Relaxed structures: amorphous Co79Fe11Y10

A learned potential made each cell by melting and quenching, and DFT then relaxed it at 0 K.

A cell of the glass, with its volume free (Co78Fe11Y10), relaxed in r2SCAN:
99
Lattice="10.8493 0 0 0 10.8493 0 0 0 10.8493" pbc="T T T"
Co 10.592 2.398 0.125
Fe 8.127 9.15 0.115
Co 2.262 5.062 0.46
Co 5.266 7.622 0.466
Fe 9.246 0.494 0.726
Co 4.232 1.27 0.708
Co 0.327 6.337 0.747
Y 1.224 10.805 0.709
Co 8.921 5.717 0.862
Co 5.76 9.782 1.06
Co 7.013 1.224 1.196
Co 1.988 2.685 1.154
Co 8.424 3.269 1.226
Fe 6.503 5.076 1.19
Co 10.061 8.608 1.393
Co 4.116 3.751 1.687
Co 10.704 4.245 1.787
Co 4.174 6.053 1.827
Co 7.678 7.329 2.025
Y 2.21 7.965 2.052
Co 7.806 9.953 2.287
Co 3.799 10.263 2.319
Fe 10.838 1.925 2.387
Co 6.119 3.019 2.602
Fe 1.913 5.114 2.836
Co 5.838 0.372 2.915
Co 8.174 4.779 2.917
Co 10.233 6.694 2.949
Co 10.156 10.514 2.852
Co 3.803 1.692 3.005
Co 5.854 5.421 3.403
Co 1.907 0.154 3.482
Co 1.863 2.937 3.512
Y 8.431 1.758 3.695
Y 5.559 8.294 3.83
Co 8.887 8.648 3.818
Co 3.678 6.129 4.127
Co 0.448 9.06 4.123
Co 4.27 3.742 4.249
Co 8.086 6.515 4.393
Co 1.369 6.689 4.577
Co 2.841 8.697 4.596
Co 7.236 10.337 4.606
Co 0.419 1.481 4.734
Fe 5.697 1.731 4.728
Y 10.35 4.399 4.715
Co 4.099 10.755 4.801
Co 6.868 3.945 4.897
Co 2.919 1.986 5.374
Co 10.064 7.403 5.445
Co 2.26 4.407 5.679
Co 6.263 6.124 5.715
Co 1.8 10.611 5.75
Co 7.717 8.163 6.09
Co 3.165 6.787 6.281
Fe 1.204 8.412 6.316
Co 7.527 1.978 6.391
Co 9.832 2.242 6.357
Co 4.485 4.785 6.376
Y 9.726 10.316 6.352
Co 4.965 2.476 6.713
Co 3.447 9.17 6.8
Co 0.835 6.066 6.855
Fe 1.087 1.641 7.072
Y 5.97 10.442 7.062
Co 6.762 4.209 7.189
Co 3.29 0.631 7.347
Y 8.8 5.949 7.573
Co 2.869 3.086 7.736
Co 0.303 3.95 7.686
Co 10.625 8.034 8.087
Co 8.832 3.166 8.151
Y 5.301 6.981 8.152
Co 2.239 7.686 8.301
Co 1.236 10.129 8.256
Co 8.186 8.609 8.369
Co 6.654 2.207 8.485
Fe 2.8 5.285 8.494
Co 5.014 3.955 8.642
Fe 8.221 0.197 8.905
Co 10.473 1.244 8.957
Co 4.464 1.615 9.051
Co 0.627 6.018 9.26
Co 2.035 1.509 9.43
Co 6.356 9.056 9.621
Co 10.096 9.781 9.621
Co 7.278 4.504 9.706
Co 1.189 3.679 9.757
Y 3.659 9.753 9.776
Co 9.754 4.441 9.973
Co 6.195 0.464 10.084
Co 8.287 2.161 10.14
Co 9.593 7.376 10.112
Co 0.982 8.269 10.212
Co 3.458 3.265 10.266
Fe 7.298 6.847 10.303
Co 3.048 6.953 10.376
Co 4.734 5.287 10.479
Co 5.896 2.97 10.831

A cell of the glass, with its volume free (Co80Fe11Y10), relaxed in r2SCAN:
101
Lattice="10.9029 0 0 0 10.9029 0 0 0 10.9029" pbc="T T T"
Co 10.668 0.612 0.109
Co 8.93 2.096 0.344
Co 0.891 8.392 0.455
Co 0.867 2.677 0.582
Co 8.241 5.995 0.624
Fe 8.183 10.374 0.697
Co 5.205 2.425 0.838
Co 1.993 10.825 0.853
Co 2.585 4.533 1.25
Co 9.311 7.976 1.168
Co 3.499 9.116 1.291
Co 5.37 0.028 1.462
Co 3.047 1.949 1.63
Y 0.06 5.533 1.715
Co 4.275 6.308 1.693
Co 10.637 9.885 1.674
Co 7.212 1.812 1.849
Co 6.333 5.213 1.788
Y 6.414 8.204 1.83
Co 8.383 3.972 1.929
Co 2.219 7.269 2.074
Co 10.246 2.764 2.389
Co 4.42 3.896 2.492
Co 9.323 0.632 2.556
Co 0.996 0.898 2.682
Co 1.492 3.279 2.881
Co 1.727 9.306 2.99
Co 10.745 7.864 3.089
Fe 3.382 10.885 3.102
Co 5.04 1.622 3.234
Co 8.715 9.168 3.184
Fe 7.135 10.877 3.309
Co 6.626 3.562 3.439
Fe 4.068 8.132 3.491
Y 8.407 6.235 3.786
Co 8.585 2.496 4.018
Co 5.577 5.924 4.058
Co 10.677 10.134 4.066
Y 2.869 5.456 4.152
Co 2.727 2.191 4.348
Co 5.237 10.276 4.424
Co 10.805 1.571 4.632
Co 6.512 8.36 4.623
Co 4.838 3.364 4.848
Co 1.834 0.098 4.982
Co 6.448 1.531 5.144
Fe 8.769 0.408 5.222
Co 3.289 9.368 5.293
Y 0.231 4.088 5.513
Fe 8.981 8.667 5.466
Y 0.976 7.905 5.626
Co 4.396 7.24 5.752
Co 4.072 0.881 5.953
Co 6.866 10.237 6.192
Y 7.717 4.014 6.288
Co 0.055 10.508 6.347
Co 3.065 3.359 6.369
Co 4.944 5.073 6.4
Co 9.586 6.318 6.504
Co 1.37 1.621 6.856
Co 4.834 9.357 6.973
Co 9.762 1.743 7.053
Co 5.392 2.692 7.066
Co 2.704 5.734 7.056
Y 6.916 7.393 7.199
Fe 7.367 1.224 7.535
Fe 9.042 10.07 7.5
Co 2.504 10.48 7.524
Co 2.95 8.086 7.65
Co 0.698 6.161 8.006
Co 10.065 4.473 8.105
Co 9.435 7.837 8.125
Co 5.283 0.391 8.198
Co 3.45 1.831 8.214
Co 1.607 3.628 8.172
Co 4.66 6.536 8.292
Co 3.91 4.228 8.457
Co 0.211 0.009 8.612
Co 6.189 4.703 8.614
Fe 0.723 8.566 8.555
Co 7.315 9.906 8.949
Co 8.147 2.977 8.964
Fe 8.316 5.605 9.075
Fe 10.655 2.419 9.187
Co 8.929 0.695 9.344
Co 5.44 2.612 9.387
Co 1.811 1.186 9.665
Y 4.981 9.025 9.838
Co 2.254 9.677 9.802
Co 0.851 4.543 10.053
Y 2.662 6.579 10.147
Co 10.348 6.743 10.055
Co 7.933 7.95 10.1
Co 9.875 9.382 10.06
Co 3.003 3.126 10.332
Co 6.209 6.363 10.316
Co 4.05 0.752 10.433
Co 6.71 0.944 10.363
Co 9.543 4.206 10.593
Co 7.038 3.801 10.844
Co 4.762 4.634 10.816

A cell of the glass, with its volume free (Co78Fe11Y10), relaxed in r2SCAN:
99
Lattice="10.8416 0 0 0 10.8416 0 0 0 10.8416" pbc="T T T"
Co 8.62 1.976 0.097
Y 6.206 3.077 0.089
Co 7.165 0.077 0.321
Fe 1.742 8.695 0.315
Co 1.642 2.677 0.432
Co 5.758 8.857 0.45
Co 7.496 6.177 0.614
Fe 3.742 7.507 0.866
Co 3.726 9.958 1.105
Co 9.414 10.745 1.127
Co 8.622 4.199 1.239
Y 3.448 4.686 1.162
Co 3.785 1.726 1.273
Co 0.503 4.421 1.663
Y 1.381 0.337 1.806
Co 5.626 6.547 1.83
Co 1.506 6.657 1.79
Co 5.577 0.288 2.028
Co 10.15 2.296 2.069
Co 10.738 8.795 2.083
Co 7.897 1.307 2.379
Y 7.674 8.932 2.573
Fe 2.413 8.7 2.673
Co 6.829 4.862 2.767
Co 4.922 8.585 2.819
Co 5.995 2.614 2.878
Co 1.968 2.884 2.861
Y 9.565 6.103 3.223
Co 9.822 10.774 3.392
Co 8.431 3.413 3.469
Fe 3.487 6.828 3.469
Co 3.822 10.388 3.635
Co 3.938 1.812 3.696
Co 1.623 5.161 3.672
Co 10.72 3.552 4.058
Co 6.105 6.858 4.135
Co 1.031 7.502 4.113
Co 6.274 0.606 4.289
Co 0.601 1.431 4.254
Co 1.18 9.842 4.25
Y 4.431 4.477 4.434
Co 9.952 8.697 4.61
Co 9.013 1.66 4.825
Co 5.866 8.992 5.036
Co 6.824 3.087 5.075
Co 8.182 10.275 5.112
Co 3.186 8.717 5.243
Co 2.158 3.022 5.276
Co 7.555 5.364 5.26
Co 7.99 7.755 5.339
Co 2.414 0.548 5.411
Co 2.208 6.373 5.683
Co 10.562 10.747 5.824
Co 4.633 10.779 5.879
Co 4.406 2.244 6.018
Co 9.187 3.747 6.029
Fe 0.584 4.68 5.98
Co 10.167 6.628 6.046
Fe 4.637 6.832 6.081
Co 0.998 8.627 6.347
Co 6.602 1.429 6.557
Co 0.278 2.293 6.622
Co 5.902 4.921 6.898
Co 6.859 10.04 7.005
Co 8.828 0.864 7.089
Co 6.676 7.429 7.164
Co 4.826 8.896 7.351
Co 2.688 10.076 7.365
Co 2.671 1.62 7.508
Co 8.41 5.793 7.502
Co 2.927 7.617 7.615
Co 7.532 3.454 7.748
Y 2.996 4.503 7.669
Y 9.361 8.701 7.693
Co 0.858 6.56 7.83
Fe 0.443 0.213 8.106
Co 4.703 0.413 8.188
Co 5.225 2.833 8.153
Co 10.43 4.573 8.164
Fe 9.474 2.402 8.652
Co 1.28 8.759 8.829
Co 6.901 1.169 8.884
Co 1.089 2.582 8.891
Co 6.506 9.371 9.167
Y 5.24 6.403 9.348
Fe 8.843 0.067 9.382
Co 7.737 7.112 9.387
Fe 3.802 9.098 9.562
Fe 3.481 2.323 9.743
Co 8.328 4.636 9.699
Co 2.332 0.186 9.814
Co 2.431 6.789 9.836
Co 1.382 4.753 9.945
Co 10.671 9.683 10.346
Co 4.95 0.343 10.43
Co 10.801 1.199 10.372
Co 10.317 3.587 10.574
Y 10.331 6.678 10.559
Co 8.398 8.878 10.67

A cell of the glass, with its volume free (Co80Fe11Y10), relaxed in r2SCAN:
101
Lattice="10.8906 0 0 0 10.8906 0 0 0 10.8906" pbc="T T T"
Co 6.794 6.675 0.177
Co 10.672 5.401 0.325
Co 1.536 3.813 0.364
Co 6.213 9.085 0.419
Co 3.93 10.239 0.444
Fe 8.119 4.157 0.544
Co 8.601 8.214 0.535
Co 10.232 9.835 0.805
Co 6.086 0.514 0.854
Co 1.609 8.862 0.861
Y 1.497 0.916 0.963
Co 10.196 2.779 0.961
Y 4.141 7.385 1.195
Co 6.17 2.888 1.329
Co 4.006 4.074 1.494
Co 8.317 1.491 1.569
Co 2.064 5.593 1.744
Co 8.732 6.1 1.747
Fe 0.315 7.168 2.021
Co 4.153 1.364 2.063
Co 6.128 5.336 2.197
Co 6.883 7.727 2.203
Co 7.861 10.112 2.255
Fe 0.025 4.552 2.525
Co 10.094 0.395 2.607
Co 3.073 9.986 2.636
Co 5.412 9.841 2.654
Co 9.18 8.16 2.848
Co 0.717 9.597 2.912
Fe 2.342 3.247 3.044
Co 6.354 1.179 3.117
Co 5.01 3.218 3.437
Y 8.121 3.737 3.373
Fe 3.771 5.38 3.414
Co 2.419 7.697 3.438
Co 10.71 2.388 3.469
Co 1.826 0.988 3.657
Co 5.27 7.184 3.781
Co 9.804 6.115 3.992
Co 7.495 6.429 4.121
Co 8.463 0.985 4.173
Co 7.139 8.834 4.232
Fe 4.101 0.836 4.324
Co 1.505 5.668 4.305
Co 0.192 8.006 4.446
Co 9.331 9.781 4.402
Fe 4.173 8.917 4.686
Co 5.731 5.042 4.863
Co 2.021 9.768 4.926
Co 6.098 10.576 5.049
Fe 0.057 0.389 5.137
Co 10.583 4.325 5.061
Co 3.504 3.668 5.248
Co 1.307 2.811 5.359
Co 3.694 6.357 5.541
Co 8.898 7.737 5.524
Y 6.428 2.323 5.75
Co 9.585 2.284 5.783
Co 1.892 7.619 6.016
Co 2.409 0.971 6.06
Co 10.812 6.438 6.369
Co 4.301 10.503 6.44
Co 10.65 9.116 6.462
Co 1.839 5.001 6.61
Y 6.153 7.706 6.597
Y 8.398 4.993 6.767
Y 8.346 10.629 6.969
Co 1.704 9.97 7.241
Co 4.372 1.707 7.413
Co 0.029 3.584 7.398
Co 3.551 8.529 7.371
Fe 0.282 1.085 7.537
Co 2.315 2.73 7.569
Y 4.697 4.628 7.742
Co 9.141 7.586 7.918
Co 8.836 2.308 8.072
Co 2.716 6.531 8.235
Fe 0.844 8.031 8.304
Co 6.431 2.194 8.351
Co 2.675 0.518 8.671
Co 10.864 5.872 8.675
Co 6.8 6.222 8.799
Co 1.721 4.429 9.029
Y 5.479 10.336 8.96
Co 9.618 9.53 9.153
Co 7.326 4.082 9.262
Co 4.843 7.356 9.313
Co 7.473 8.364 9.343
Co 0.874 2.257 9.492
Fe 9.883 3.758 9.601
Co 2.794 8.915 9.635
Co 0.833 10.263 9.619
Co 8.835 6.13 9.903
Co 9.833 0.978 10.018
Y 4.132 2.339 10.213
Co 7.572 1.866 10.285
Co 3.447 5.178 10.376
Co 1.698 6.661 10.444
Co 10.636 7.814 10.376
Co 5.657 4.771 10.724
Co 8.036 10.464 10.66
